Relaxed structures from a DFT study of these cases:
- an In vacancy with added H near the interface of amorphous HfO2 on amorphous In2O3
- an In vacancy near the interface of amorphous HfO2 on amorphous In2O3

They can include metastable forms and reference structures, such as a clean host or a free molecule. Learned potentials proposed many of the starting structures, and made any amorphous part.

A periodic cell (Hf40In51O158, charge -1), relaxed in r2SCAN:
249
Lattice="11 0 0 0 11 0 0 0 26.2338" pbc="T T T"
O 9.504 7.119 0.24
Hf 5.64 5.473 0.323
Hf 7.686 8.123 0.259
O 5.784 9.424 0.267
O 10.985 4.497 0.383
O 3.912 6.379 0.481
O 0.966 0.865 0.58
In 1.807 5.615 0.573
In 9.793 0.216 0.744
O 7.711 0.808 0.741
O 2.706 3.636 0.984
O 2.721 9.767 1.061
In 4.119 8.268 1.326
In 5.723 0.305 1.438
In 0.701 2.883 1.473
O 3.796 1.283 1.619
O 6.511 7.074 1.569
O 8.654 9.297 1.693
In 10.778 8.254 1.877
O 1.642 7.255 1.961
O 9.779 1.977 2.078
In 7.863 2.984 2.121
O 5.718 4.516 2.073
In 2.079 0.174 2.475
O 6.158 1.959 2.714
In 4.243 3.091 2.672
O 8.382 4.918 2.666
O 1.043 4.738 2.845
O 0.23 10.077 2.986
O 1.291 1.935 3.306
O 4.245 7.62 3.305
O 5.65 10.233 3.295
In 6.645 5.938 3.391
In 7.517 9.34 3.413
In 10.162 5.17 3.64
O 10.227 7.306 3.7
In 2.384 6.515 3.752
O 3.592 4.616 4.062
In 10.083 1.639 4.156
O 8.154 2.493 4.433
O 7.306 7.605 4.4
O 2.678 10.647 4.498
In 1.776 3.579 4.593
In 6.338 1.077 4.7
O 4.259 2.131 4.671
O 8.08 10.727 4.843
In 4.217 9.099 4.858
O 10.708 3.485 4.956
In 0.796 9.66 4.996
O 2.181 8.112 5.181
O 6.414 5.072 5.358
O 1.438 5.584 5.526
In 9.134 7.445 5.513
O 9.216 5.401 5.628
O 10.701 0.497 5.735
In 4.82 3.778 5.81
O 5.08 10.777 6.068
In 3.224 0.901 6.17
In 7.994 3.683 6.245
O 4.488 7.668 6.36
O 10.411 8.885 6.417
O 6.374 2.294 6.503
O 1.983 2.655 6.492
In 8.98 10.427 6.726
In 10.901 4.812 6.817
In 6.099 6.575 6.915
In 2.685 6.692 6.912
O 7.779 7.868 6.999
O 4.183 5.03 7.288
In 0.365 1.642 7.527
O 1.849 10.934 7.547
O 9.749 3.134 7.593
In 5.835 0.578 7.977
O 3.993 1.744 8.086
O 7.291 4.645 8.191
O 1.505 5.041 8.208
O 7.596 10.396 8.24
O 9.775 5.962 8.342
O 10.161 0.167 8.447
O 1.677 7.751 8.355
In 0.586 9.494 8.5
In 3.012 3.619 8.56
In 8.345 7.512 8.925
O 6.12 7.055 8.994
O 1.443 2.248 9.357
In 9.007 4.142 9.418
In 2.811 0.494 9.534
In 0.523 6.417 9.507
O 4.649 10.352 9.453
O 6.755 1.562 9.63
O 10.14 8.419 9.551
In 8.575 0.483 9.859
In 6.046 5.059 9.868
O 4.176 4.332 10.131
O 1.432 10.154 10.386
In 5.255 8.34 10.45
O 9.43 2.284 10.623
O 10.624 4.807 10.607
O 3.397 7.477 10.918
O 8.008 7.606 10.986
In 5.462 0.744 11.076
In 0.45 2.915 11.105
O 7.696 4.551 11.208
O 3.53 1.351 11.375
O 0.657 7.143 11.501
O 5.638 6.361 11.613
In 9.819 8.391 11.647
In 2.014 8.736 11.745
O 6.036 9.794 11.685
O 9.058 10.436 11.721
O 1.947 4.298 11.909
In 3.692 5.534 11.857
In 8.264 2.881 12.424
O 6.888 1.324 12.456
In 7.48 6.314 12.578
In 0.141 5.522 12.75
O 0.884 1.599 12.802
In 2.965 2.558 12.997
O 10.184 3.736 13.058
O 4.561 3.887 13.149
O 0.241 9.166 13.19
In 7.329 10.411 13.184
In 10.393 0.052 13.266
O 9.423 6.972 13.3
O 3.187 9.209 13.417
O 6.144 8.662 13.947
O 9.202 1.586 14.011
O 3.584 6.325 13.958
O 7.262 3.497 14.282
O 1.606 3.872 14.404
O 6.512 6.061 14.486
O 8.866 9.529 14.538
O 3.633 1.146 14.559
Hf 0.093 2.644 14.623
O 0.654 6.402 14.687
Hf 4.268 8.1 14.665
In 2.212 10.574 14.678
Hf 5.468 4.256 14.837
Hf 10.437 8.05 15.005
O 6.887 0.357 15.137
O 0.445 0.548 15.186
O 6.352 8.543 15.418
Hf 2.339 5.503 15.45
Hf 7.951 2.154 15.646
O 1.215 8.891 15.617
O 9.673 3.521 15.778
O 3.63 3.947 15.958
O 3.808 9.769 16.01
Hf 4.898 0.671 16.148
O 9.099 6.394 16.149
O 5.884 2.578 16.273
O 3.378 7.186 16.33
Hf 7.144 6.76 16.366
Hf 8.073 10.035 16.437
O 9.158 0.748 16.638
O 0.935 2.474 16.641
O 5.729 5.33 16.717
O 9.848 8.956 16.855
Hf 9.351 4.705 17.319
Hf 2.288 8.597 17.306
Hf 0.099 0.851 17.421
O 1.733 5.079 17.354
O 8.01 3.183 17.549
O 7.297 8.395 17.51
O 6.251 10.819 17.462
O 3.577 1.11 17.584
Hf 2.596 3.166 17.621
Hf 6.243 3.968 18.041
O 1.277 10.322 18.002
O 0.775 7.468 18.065
O 7.637 5.627 18.247
O 4.426 3.341 18.574
O 10.613 4.47 18.785
O 8.544 10.201 18.787
Hf 10.17 8.641 18.91
O 10.046 1.584 19.041
O 1.492 1.673 18.986
O 3.202 9.073 19.123
Hf 6.555 9.699 19.074
Hf 1.248 5.825 19.314
Hf 2.911 0.168 19.398
O 5.824 7.896 19.464
O 2.147 3.905 19.605
O 3.172 6.278 19.585
O 9.006 7.323 19.798
O 4.959 10.745 19.916
Hf 0.231 2.942 20.135
O 6.121 4.482 20.087
Hf 7.13 6.433 20.211
Hf 8.95 0.558 20.43
O 10.525 9.995 20.356
Hf 4.1 3.654 20.533
O 0.443 7.518 20.534
Hf 4.018 7.704 20.514
O 7.213 1.798 20.589
O 3.644 1.695 20.81
O 7.207 10.248 21.027
O 0.298 4.943 21.145
O 8.454 5.146 21.23
O 1.956 10.73 21.23
O 9.588 2.473 21.348
O 5.447 6.638 21.499
Hf 5.645 0.767 21.553
Hf 7.469 3.491 21.823
Hf 9.896 6.549 21.823
Hf 0.861 9.11 21.784
O 1.097 2.483 21.983
O 3.192 4.704 21.966
O 7.798 7.569 21.981
O 2.763 8.082 22.043
O 5.385 2.844 22.135
O 9.284 0.14 22.404
O 9.996 8.531 22.637
O 4.257 10.931 22.742
Hf 2.49 1.084 22.817
Hf 8.023 9.562 22.891
Hf 1.309 4.456 22.99
O 0.69 6.501 23.098
O 6.465 4.794 23.159
Hf 10.214 1.792 23.316
Hf 6.447 6.817 23.363
O 6.772 0.302 23.52
O 8.189 2.738 23.504
Hf 4.439 4.399 23.61
O 6.111 8.841 23.585
O 0.816 0.593 23.813
O 3.017 2.818 23.805
O 9.27 6.257 23.864
O 4.534 6.441 23.944
O 1.136 9.034 23.852
O 10.73 3.683 23.965
Hf 2.593 7.299 24.022
O 2.487 5.21 24.48
Hf 5.01 10.291 24.56
Hf 10.442 7.875 24.694
O 8.527 8.979 24.79
O 3.134 0.454 24.864
O 3.479 8.91 24.942
O 9.386 1.14 25.077
Hf 7.443 1.757 25.142
In 9.385 4.774 25.364
O 6.912 6.544 25.362
O 5.005 3.869 25.482
Hf 1.714 10.174 25.538
O 5.491 1.099 25.61
O 1.21 7.253 25.572
In 3.575 2.247 25.884
O 7.821 3.578 26.176
O 10.842 9.482 26.227

A periodic cell (Hf40In51O158, charge -1), relaxed in r2SCAN:
249
Lattice="11 0 0 0 11 0 0 0 26.2338" pbc="T T T"
O 10.884 9.54 0.001
O 9.537 7.184 0.242
Hf 7.719 8.209 0.188
O 5.888 9.513 0.189
Hf 5.605 5.526 0.324
O 0.022 4.629 0.413
In 1.856 5.75 0.529
O 1.055 0.879 0.591
O 3.947 6.516 0.606
In 9.843 0.282 0.676
O 7.734 0.904 0.761
O 2.729 3.726 1.005
O 2.84 9.699 1.113
In 5.733 0.376 1.383
In 0.757 2.961 1.428
In 4.426 8.374 1.53
O 3.791 1.325 1.614
O 6.532 7.253 1.657
O 8.68 9.357 1.657
O 9.869 2.063 1.946
In 10.731 8.318 1.873
In 7.905 3.01 2.104
O 5.706 4.584 2.079
O 1.524 7.247 2.057
In 2.121 0.174 2.449
O 6.137 1.993 2.693
In 4.234 3.127 2.684
O 1.038 4.761 2.922
O 8.294 4.889 3.028
O 5.494 9.966 3.002
O 0.231 10.141 3.004
O 1.329 1.969 3.29
In 7.439 9.209 3.284
In 6.441 6.019 3.465
O 4.36 7.439 3.465
In 10.199 5.34 3.676
In 2.423 6.461 3.747
O 10.086 7.446 3.754
In 10.256 1.572 3.983
O 3.581 4.613 4.115
O 8.253 2.241 4.195
O 7.171 7.646 4.547
O 2.656 10.592 4.491
In 6.375 1.091 4.627
O 4.269 2.143 4.637
In 1.714 3.608 4.614
O 7.953 10.582 4.735
O 10.515 3.532 4.888
In 4.282 9.109 4.877
In 0.786 9.576 4.978
O 2.259 8.069 5.193
O 6.479 5.043 5.397
O 1.427 5.567 5.616
In 8.976 7.528 5.595
O 10.686 0.464 5.657
In 8.306 3.697 5.715
In 4.845 3.728 5.871
O 5.117 10.878 5.914
O 9.375 5.554 5.958
In 3.184 0.892 6.119
O 6.659 2.451 6.33
O 1.78 2.56 6.399
O 10.362 8.884 6.433
O 4.645 7.973 6.609
In 8.969 10.516 6.563
In 2.772 6.78 6.897
In 0.035 4.711 6.995
In 6.061 6.411 7.048
O 4.236 5.186 7.22
O 7.734 7.799 7.305
In 0.337 1.55 7.535
O 4.176 2.29 7.519
O 9.668 3.075 7.487
O 1.835 10.914 7.607
In 5.901 1.118 7.834
O 7.391 10.616 7.879
O 1.734 4.946 8.253
O 1.511 7.64 8.303
O 10.077 0.092 8.361
O 7.404 5.182 8.498
In 5.845 9.154 8.565
In 0.466 9.393 8.562
In 3.174 3.618 8.711
O 4.552 10.745 8.752
O 10.335 5.649 8.949
In 8.658 6.996 8.98
O 5.541 7.202 8.971
O 1.519 2.172 9.33
In 8.383 3.409 9.252
O 6.804 2.036 9.446
In 2.801 0.372 9.637
O 9.677 8.772 9.625
In 1.409 6.202 9.867
In 8.563 10.886 9.863
O 10.067 4.592 9.959
O 4.494 4.271 10.208
In 6.168 5.722 10.212
O 6.83 9.791 10.328
O 1.508 9.934 10.391
O 9.411 1.867 10.557
In 0.36 2.792 11.014
O 8.064 6.825 10.974
O 2.981 7.021 11.049
In 5.517 2.59 11.114
O 3.686 1.531 11.172
O 7.347 4.038 11.231
O 1.688 4.541 11.383
O 0.282 7.062 11.398
In 9.506 8.198 11.725
In 1.805 8.541 11.911
In 3.714 5.377 12.074
O 8.765 10.201 12.062
O 5.683 6.064 12.162
O 6.645 1.309 12.298
In 8.344 2.549 12.338
In 6.588 10.267 12.313
O 0.968 1.645 12.731
O 10.166 3.683 12.69
In 0.21 5.441 12.795
In 7.626 5.699 12.868
In 2.943 2.256 13.053
O 4.531 3.592 13.063
O 0.007 8.996 13.212
O 9.41 6.73 13.397
O 2.948 8.94 13.541
O 5.709 9.003 13.517
In 9.887 10.687 13.772
O 9.223 1.637 13.98
O 7.225 3.652 14.069
O 1.565 3.941 14.138
O 3.972 6.007 14.222
O 3.576 0.957 14.536
Hf 0.12 2.584 14.549
O 0.839 6.417 14.529
Hf 4.503 8.107 14.738
In 2.098 10.401 14.715
O 6.774 6.096 14.75
Hf 5.388 4.425 14.854
Hf 10.406 7.807 15.003
O 0.385 0.497 15.079
O 8.902 9.276 15.056
O 6.915 0.539 15.304
Hf 2.371 5.484 15.508
Hf 7.889 2.333 15.553
O 9.743 3.742 15.578
O 0.961 8.838 15.746
O 3.554 3.864 15.893
O 3.711 9.768 16.011
Hf 4.899 0.625 16.107
O 5.866 2.753 16.192
O 5.897 8.301 16.152
O 9.303 6.595 16.338
O 3.187 7.186 16.294
O 9.183 1.067 16.519
O 0.962 2.422 16.49
Hf 7.123 6.922 16.581
Hf 8.111 10.329 16.661
O 5.633 5.42 16.781
Hf 9.421 4.758 17.256
Hf 2.256 8.616 17.307
Hf 0.069 0.775 17.444
O 8.018 3.317 17.419
O 1.674 5.053 17.355
O 10.106 9.923 17.39
O 6.036 10.588 17.421
O 3.702 1.231 17.597
Hf 2.559 3.118 17.623
O 7.98 8.52 17.84
O 1.629 10.51 17.828
Hf 6.222 4.043 18.017
O 0.674 7.508 18.112
O 7.651 5.66 18.277
O 4.377 3.499 18.555
O 10.589 4.474 18.798
O 8.122 10.838 18.785
O 1.492 1.72 18.938
Hf 10.034 8.574 18.867
O 10.084 1.603 19.075
Hf 6.483 9.733 19.129
O 3.177 9.055 19.153
Hf 2.93 0.197 19.338
Hf 1.208 5.848 19.348
O 5.852 7.831 19.351
O 2.108 3.925 19.635
O 3.151 6.253 19.594
O 9.049 7.181 19.941
O 4.919 10.765 19.948
Hf 0.228 2.97 20.144
O 6.11 4.512 20.107
Hf 7.138 6.431 20.235
O 10.359 9.938 20.28
Hf 8.88 0.684 20.433
Hf 4.062 3.73 20.523
Hf 4.015 7.699 20.477
O 0.475 7.513 20.592
O 7.155 1.878 20.661
O 3.658 1.762 20.785
O 7.135 10.271 21.091
O 0.284 4.975 21.181
O 1.893 10.802 21.175
O 8.413 5.165 21.341
O 9.562 2.545 21.361
O 5.46 6.708 21.526
Hf 5.598 0.828 21.566
Hf 0.828 9.161 21.73
Hf 9.888 6.568 21.839
Hf 7.417 3.542 21.886
O 1.082 2.527 22.001
O 3.175 4.772 22.004
O 7.792 7.631 22.01
O 2.769 8.113 22.004
O 5.328 2.914 22.198
O 9.285 0.182 22.404
O 10.006 8.566 22.64
O 4.227 10.972 22.744
Hf 2.451 1.109 22.822
Hf 8.036 9.604 22.871
Hf 1.305 4.492 23.028
O 6.444 4.835 23.24
O 0.669 6.521 23.187
Hf 10.213 1.83 23.3
Hf 6.46 6.861 23.38
O 6.762 0.373 23.543
O 8.198 2.817 23.551
Hf 4.426 4.431 23.629
O 6.154 8.881 23.637
O 0.796 0.638 23.801
O 2.968 2.86 23.836
O 1.163 9.093 23.797
O 9.239 6.324 23.903
O 10.74 3.71 24.013
O 4.545 6.477 23.985
Hf 2.624 7.361 23.969
O 2.481 5.277 24.532
Hf 5.032 10.349 24.547
Hf 10.479 7.929 24.672
O 8.596 9.065 24.792
O 3.122 0.465 24.888
O 3.53 8.953 24.873
O 9.376 1.18 25.061
Hf 7.443 1.81 25.143
In 9.412 4.819 25.364
O 6.904 6.605 25.418
O 4.965 3.934 25.526
O 5.477 1.186 25.607
O 1.308 7.455 25.594
Hf 1.809 10.082 25.581
In 3.529 2.275 25.89
O 7.843 3.655 26.219

A periodic cell (Hf40In51O158, charge +3), relaxed in r2SCAN:
249
Lattice="11 0 0 0 11 0 0 0 26.2338" pbc="T T T"
O 10.912 9.467 0.064
O 0.056 4.508 0.158
Hf 5.294 5.496 0.182
Hf 7.741 8.233 0.299
O 5.855 9.484 0.262
O 9.521 7.224 0.382
O 1.124 0.78 0.537
In 9.802 0.214 0.566
O 7.712 0.884 0.657
O 3.761 6.573 0.777
In 1.653 5.73 0.895
O 2.76 3.682 0.982
In 0.747 2.872 1.289
O 2.822 9.58 1.279
In 5.765 0.374 1.372
O 3.802 1.253 1.569
In 4.5 8.377 1.639
O 8.688 9.516 1.694
O 9.917 1.951 1.798
In 7.968 2.888 1.939
O 5.598 4.774 2.012
O 6.636 7.579 2.018
In 10.617 8.472 2.039
In 2.182 0.172 2.502
O 1.206 7.197 2.459
O 6.104 2.126 2.559
In 4.21 3.171 2.594
O 0.799 4.598 2.655
O 8.312 4.704 3.096
O 0.261 10.219 3.199
O 5.707 10.206 3.218
O 1.354 1.949 3.261
In 6.62 5.994 3.416
In 7.55 9.048 3.441
In 10.216 5.55 3.648
O 4.26 7.691 3.646
O 9.53 7.625 3.74
In 10.307 1.429 3.846
O 8.273 1.931 3.954
In 2.452 6.656 4.037
O 3.396 4.675 4.123
In 6.358 0.984 4.473
O 4.271 2.166 4.528
In 1.515 3.676 4.486
O 2.741 10.594 4.555
O 10.386 3.442 4.798
O 6.956 7.584 4.922
O 7.917 10.401 4.954
In 4.383 9.214 5.098
In 8.251 3.653 5.229
O 0.89 5.708 5.174
In 0.901 9.716 5.186
O 6.366 5.003 5.26
O 2.367 8.138 5.64
O 10.774 0.576 5.691
In 4.714 3.854 5.715
O 9.08 5.57 5.699
In 8.948 7.611 5.87
In 3.209 1.051 6.057
O 6.705 2.484 6.059
O 5.132 10.963 6.087
O 1.828 2.764 6.397
O 10.387 8.998 6.522
In 9.047 10.725 6.604
In 10.764 4.937 6.821
In 6.145 6.52 6.773
O 4.292 5.46 7.146
O 4.772 8.223 7.161
O 4.228 2.542 7.381
In 2.877 7.036 7.381
In 0.343 1.699 7.483
O 9.726 3.16 7.477
O 1.908 0.031 7.558
O 7.489 7.992 7.605
In 5.997 1.473 7.697
O 7.497 0.007 7.965
O 1.6 5.218 7.978
O 10.161 6.531 8.092
O 10.183 0.194 8.407
In 2.866 3.685 8.426
In 6.005 9.486 8.387
O 7.245 5.288 8.562
In 0.388 9.39 8.594
O 1.699 7.817 8.849
O 4.682 0.157 8.916
In 8.619 3.517 9.229
In 8.487 7.015 9.17
O 1.446 2.295 9.339
O 6.621 2.52 9.467
In 2.656 0.485 9.565
In 0.624 6.067 9.645
O 9.643 8.884 9.69
In 8.695 10.892 9.927
In 5.927 4.545 10
O 3.951 4.215 10.105
O 10.179 4.571 10.11
O 1.383 10.113 10.441
O 6.736 10.091 10.35
O 9.253 1.945 10.632
In 5.625 0.885 10.738
O 3.407 7.191 10.96
In 0.221 2.937 11.052
O 7.953 7.338 11.107
O 4.808 7.495 11.168
O 3.648 1.187 11.294
O 1.488 4.713 11.424
O 0.447 7.15 11.437
O 7.413 4.413 11.49
O 5.396 6.219 11.516
In 1.951 8.632 11.749
In 9.686 8.327 11.783
In 3.442 5.182 11.959
O 9.037 10.339 11.998
O 6.745 1.199 12.405
In 8.217 2.74 12.455
O 0.909 1.613 12.694
In 7.423 6.167 12.696
O 10.156 3.708 12.894
In 0.061 5.559 12.894
In 3.013 2.15 13.023
O 4.443 3.672 13.1
O 0.309 9.073 13.237
In 7.359 10.429 13.282
O 9.375 6.908 13.408
O 3.234 9.036 13.358
In 10.483 10.972 13.368
O 6.247 8.612 13.692
O 3.518 6.196 13.872
O 9.251 1.567 13.998
O 1.613 3.898 14.124
O 7.24 3.454 14.287
O 6.257 6.056 14.439
O 3.698 0.909 14.529
Hf 0.129 2.647 14.568
Hf 4.367 7.923 14.575
O 8.961 9.497 14.634
In 2.27 10.343 14.73
Hf 5.4 4.114 14.849
O 0.611 6.316 14.791
O 6.975 0.344 15.149
O 0.587 0.548 15.122
Hf 10.419 8.002 15.133
O 6.417 8.53 15.19
Hf 2.336 5.432 15.456
Hf 8.007 2.148 15.678
O 9.702 3.565 15.703
O 1.22 8.791 15.698
O 3.58 3.824 15.866
O 3.91 9.618 15.985
O 9.048 6.389 16.126
Hf 4.954 0.57 16.174
O 3.432 7.087 16.231
O 5.912 2.516 16.269
Hf 7.1 6.718 16.352
O 0.963 2.5 16.549
Hf 8.149 10.022 16.513
O 9.26 0.734 16.612
O 5.746 5.205 16.666
O 9.86 8.871 16.961
Hf 9.37 4.707 17.313
Hf 0.209 0.834 17.394
O 1.818 5.063 17.373
O 7.146 8.367 17.404
Hf 2.389 8.487 17.353
O 3.618 1.093 17.521
O 8.071 3.157 17.543
O 6.318 10.808 17.462
Hf 2.616 3.122 17.64
O 1.417 10.288 17.936
Hf 6.293 3.93 18.07
O 7.63 5.611 18.226
O 0.838 7.443 18.157
O 4.448 3.348 18.546
O 10.646 4.469 18.764
O 8.527 10.126 18.766
O 1.543 1.659 18.906
O 10.113 1.522 18.994
Hf 10.233 8.601 19.024
O 3.321 8.993 19.108
Hf 6.525 9.631 19.083
Hf 2.971 0.096 19.345
Hf 1.286 5.811 19.392
O 5.837 7.829 19.539
O 2.166 3.872 19.606
O 3.206 6.254 19.674
O 8.993 7.311 19.815
O 4.993 10.757 19.853
Hf 0.255 2.917 20.099
O 6.134 4.478 20.106
Hf 7.131 6.414 20.301
Hf 8.932 0.523 20.355
O 10.533 10.021 20.402
O 7.206 1.779 20.525
Hf 4.112 3.619 20.523
O 0.439 7.556 20.657
Hf 4.038 7.663 20.653
O 3.66 1.658 20.794
O 7.178 10.181 21.002
O 2.094 10.607 21.106
O 0.342 4.959 21.155
O 9.596 2.44 21.269
O 8.493 5.125 21.265
Hf 5.67 0.734 21.527
O 5.473 6.64 21.671
Hf 7.488 3.461 21.784
O 1.138 2.468 21.911
Hf 9.905 6.569 21.883
O 3.223 4.661 21.957
O 7.835 7.533 22.021
Hf 0.866 9.226 21.954
O 5.404 2.81 22.128
O 2.74 7.996 22.172
O 9.158 0.134 22.321
Hf 2.518 1.011 22.712
O 10.004 8.536 22.743
O 4.282 10.854 22.693
Hf 8.024 9.522 22.892
Hf 1.319 4.409 22.992
O 0.726 0.263 23.224
Hf 10.231 1.682 23.164
O 6.512 4.735 23.201
O 0.507 6.377 23.314
O 8.217 2.709 23.445
O 6.765 0.252 23.474
Hf 6.632 6.716 23.543
Hf 4.458 4.331 23.583
O 6.173 8.752 23.656
O 2.99 2.738 23.788
O 10.744 3.543 23.878
O 9.021 6.275 23.949
O 1.177 8.9 24
Hf 2.637 7.233 24.151
O 4.689 6.303 24.26
O 2.552 5.178 24.402
Hf 5.017 10.227 24.517
O 3.003 0.324 24.786
Hf 10.457 7.82 24.805
O 8.572 9.012 24.846
O 9.394 1.05 24.929
Hf 7.423 1.702 25.032
O 3.582 8.826 25.009
In 9.405 4.598 25.185
O 5.44 1.062 25.509
O 4.948 3.778 25.476
O 6.829 6.591 25.679
O 1.296 7.278 25.749
Hf 1.87 9.936 25.746
In 3.494 2.142 25.841
O 7.881 3.5 26.094

A periodic cell (Hf40In51O158, charge -1), relaxed in r2SCAN:
249
Lattice="11 0 0 0 11 0 0 0 26.2338" pbc="T T T"
O 9.507 7.108 0.233
Hf 7.667 8.117 0.245
Hf 5.752 5.376 0.321
O 5.769 9.387 0.298
O 0.001 4.5 0.407
In 1.861 5.581 0.466
O 4.006 6.285 0.458
O 0.95 0.85 0.587
In 9.77 0.206 0.735
O 7.687 0.875 0.779
O 2.711 3.607 0.982
O 2.692 9.743 1.043
In 4.03 8.194 1.258
In 5.709 0.257 1.467
In 0.712 2.867 1.481
O 3.787 1.247 1.634
O 6.628 6.968 1.568
O 8.63 9.308 1.678
In 10.805 8.198 1.829
O 1.689 7.188 1.907
O 9.796 1.946 2.091
In 7.854 2.894 2.121
O 5.752 4.433 2.089
In 2.069 0.138 2.466
In 4.254 3.036 2.686
O 8.418 4.808 2.691
O 6.148 1.895 2.772
O 1.077 4.68 2.88
O 0.244 10.005 2.976
O 4.254 7.575 3.247
O 1.292 1.889 3.318
O 5.664 10.184 3.335
In 6.702 5.855 3.38
In 7.522 9.26 3.412
In 10.196 5.106 3.64
In 2.41 6.435 3.708
O 10.229 7.251 3.656
O 3.62 4.561 4.07
In 10.116 1.581 4.16
O 7.302 7.529 4.424
O 8.176 2.393 4.464
O 2.687 10.592 4.496
In 1.805 3.514 4.614
In 6.352 0.99 4.729
O 4.248 2.071 4.699
In 4.225 9.042 4.806
O 8.089 10.625 4.865
O 10.732 3.42 4.984
In 0.815 9.586 4.971
O 2.201 8.035 5.136
O 6.446 5.005 5.352
O 1.453 5.524 5.518
In 9.174 7.395 5.489
O 9.236 5.352 5.622
O 10.726 0.425 5.737
In 4.85 3.721 5.804
O 5.091 10.7 6.102
In 3.245 0.821 6.183
In 8.022 3.603 6.235
O 4.502 7.621 6.325
O 10.453 8.815 6.411
O 6.38 2.224 6.524
O 2.02 2.588 6.521
In 9 10.339 6.732
In 10.916 4.757 6.809
In 6.152 6.574 6.815
In 2.71 6.623 6.876
O 7.826 7.865 6.98
O 4.191 4.957 7.282
In 0.382 1.57 7.521
O 9.78 3.068 7.591
O 1.881 10.863 7.572
In 5.856 0.52 8.001
O 4.006 1.617 8.142
O 7.34 4.543 8.153
O 1.52 4.975 8.195
O 9.791 5.924 8.336
O 1.718 7.696 8.325
O 7.612 10.356 8.253
O 10.179 0.101 8.451
In 3.013 3.532 8.528
In 0.612 9.427 8.491
O 6.136 6.942 8.917
In 8.344 7.447 8.909
O 1.456 2.17 9.35
In 9.044 4.082 9.389
In 0.568 6.368 9.479
O 10.119 8.394 9.51
In 2.824 0.411 9.567
O 4.751 10.237 9.596
O 6.736 1.482 9.692
In 6.051 4.926 9.775
In 8.586 0.434 9.854
O 4.195 4.21 10.1
In 5.209 8.143 10.391
O 1.464 10.052 10.4
O 9.438 2.217 10.615
O 10.663 4.749 10.559
O 3.357 7.325 10.929
O 7.918 7.689 10.96
In 5.425 0.699 11.143
In 0.472 2.872 11.076
O 7.727 4.501 11.134
O 3.503 1.288 11.401
O 0.639 7.121 11.444
O 5.665 6.244 11.529
In 9.815 8.372 11.585
In 3.744 5.411 11.848
In 2.046 8.652 11.801
O 9.007 10.393 11.769
O 1.967 4.266 11.898
O 5.515 9.552 11.958
In 8.254 2.835 12.391
O 6.889 1.186 12.457
In 7.52 6.26 12.497
In 0.186 5.451 12.671
O 0.905 1.612 12.754
O 10.181 3.692 13.003
In 2.948 2.509 13.052
O 4.578 3.784 13.094
O 0.173 9.144 13.135
In 10.494 0.093 13.163
O 9.463 6.929 13.197
O 5.927 9.032 13.287
In 7.487 10.475 13.42
O 3.107 9.088 13.521
O 9.16 1.537 13.959
O 7.197 3.551 14.145
O 3.957 6.159 14.118
O 1.588 3.846 14.406
O 6.742 6.142 14.445
O 0.785 6.422 14.483
O 3.605 1.122 14.578
Hf 0.058 2.646 14.646
Hf 5.43 4.441 14.751
Hf 4.43 8.141 14.763
O 8.812 9.386 14.771
In 2.194 10.516 14.757
Hf 10.442 7.935 14.864
O 0.432 0.555 15.102
O 6.885 0.46 15.229
Hf 2.388 5.52 15.439
Hf 7.896 2.319 15.612
O 1.064 8.85 15.634
O 9.633 3.675 15.676
O 6.13 8.478 15.761
O 3.624 3.974 15.933
O 3.789 9.823 16.03
O 9.275 6.601 16.147
Hf 4.881 0.708 16.16
O 5.874 2.705 16.243
Hf 7.194 6.949 16.349
O 3.264 7.263 16.275
O 9.107 1.012 16.616
O 0.846 2.453 16.64
O 5.728 5.511 16.629
Hf 8.13 10.232 16.593
O 10.123 9.782 17.162
Hf 9.366 4.816 17.272
O 1.667 5.124 17.301
Hf 2.173 8.599 17.319
Hf 0.033 0.756 17.444
O 7.983 3.339 17.488
O 6.174 10.73 17.469
O 3.664 1.26 17.624
Hf 2.526 3.177 17.6
O 7.92 8.448 17.677
O 1.61 10.508 17.781
Hf 6.185 4.114 17.945
O 0.599 7.54 18.09
O 7.641 5.737 18.188
O 4.358 3.546 18.522
O 10.561 4.492 18.772
Hf 9.933 8.674 18.85
O 8.355 10.478 18.874
O 1.462 1.683 18.986
O 10.035 1.582 19.08
O 3.128 9.068 19.132
Hf 6.497 9.727 19.134
Hf 2.899 0.194 19.347
Hf 1.166 5.86 19.321
O 5.819 7.866 19.297
O 3.099 6.3 19.542
O 2.082 3.93 19.58
O 8.989 7.263 19.915
O 4.912 10.734 19.943
O 6.121 4.507 20.042
Hf 0.201 2.955 20.124
Hf 7.114 6.436 20.19
O 10.472 9.966 20.264
Hf 3.983 7.717 20.447
Hf 8.888 0.644 20.472
Hf 4.069 3.695 20.494
O 7.162 1.824 20.626
O 0.441 7.476 20.577
O 3.648 1.738 20.77
O 0.256 4.94 21.149
O 7.118 10.26 21.102
O 1.912 10.768 21.197
O 8.408 5.158 21.261
O 9.545 2.523 21.374
O 5.437 6.705 21.438
Hf 5.591 0.799 21.57
Hf 0.824 9.118 21.715
Hf 7.427 3.521 21.841
Hf 9.867 6.553 21.82
O 3.156 4.721 21.947
O 1.057 2.489 21.979
O 7.759 7.604 22.017
O 2.752 8.111 21.99
O 5.342 2.888 22.14
O 9.279 0.146 22.418
O 9.981 8.544 22.62
Hf 2.435 1.088 22.809
O 4.219 10.951 22.755
Hf 8.006 9.572 22.905
Hf 1.28 4.457 22.982
O 0.688 6.499 23.104
O 6.419 4.831 23.154
Hf 10.177 1.818 23.332
Hf 6.38 6.852 23.339
O 8.15 2.77 23.527
O 6.738 0.346 23.559
Hf 4.403 4.402 23.594
O 6.096 8.871 23.628
O 0.781 0.625 23.839
O 2.979 2.823 23.792
O 1.125 9.061 23.802
O 9.283 6.268 23.881
O 4.465 6.463 23.854
O 10.715 3.696 23.989
Hf 2.563 7.322 23.957
O 2.465 5.214 24.486
Hf 4.982 10.306 24.57
Hf 10.435 7.883 24.667
O 8.535 8.995 24.8
O 3.104 0.456 24.867
O 3.461 8.905 24.935
O 9.337 1.169 25.096
Hf 7.396 1.784 25.146
O 6.879 6.567 25.327
O 5.01 3.831 25.446
In 9.389 4.809 25.401
Hf 1.688 10.164 25.517
O 1.219 7.295 25.556
O 5.466 1.079 25.655
In 3.565 2.232 25.88
O 7.755 3.658 26.187
O 10.826 9.48 26.22
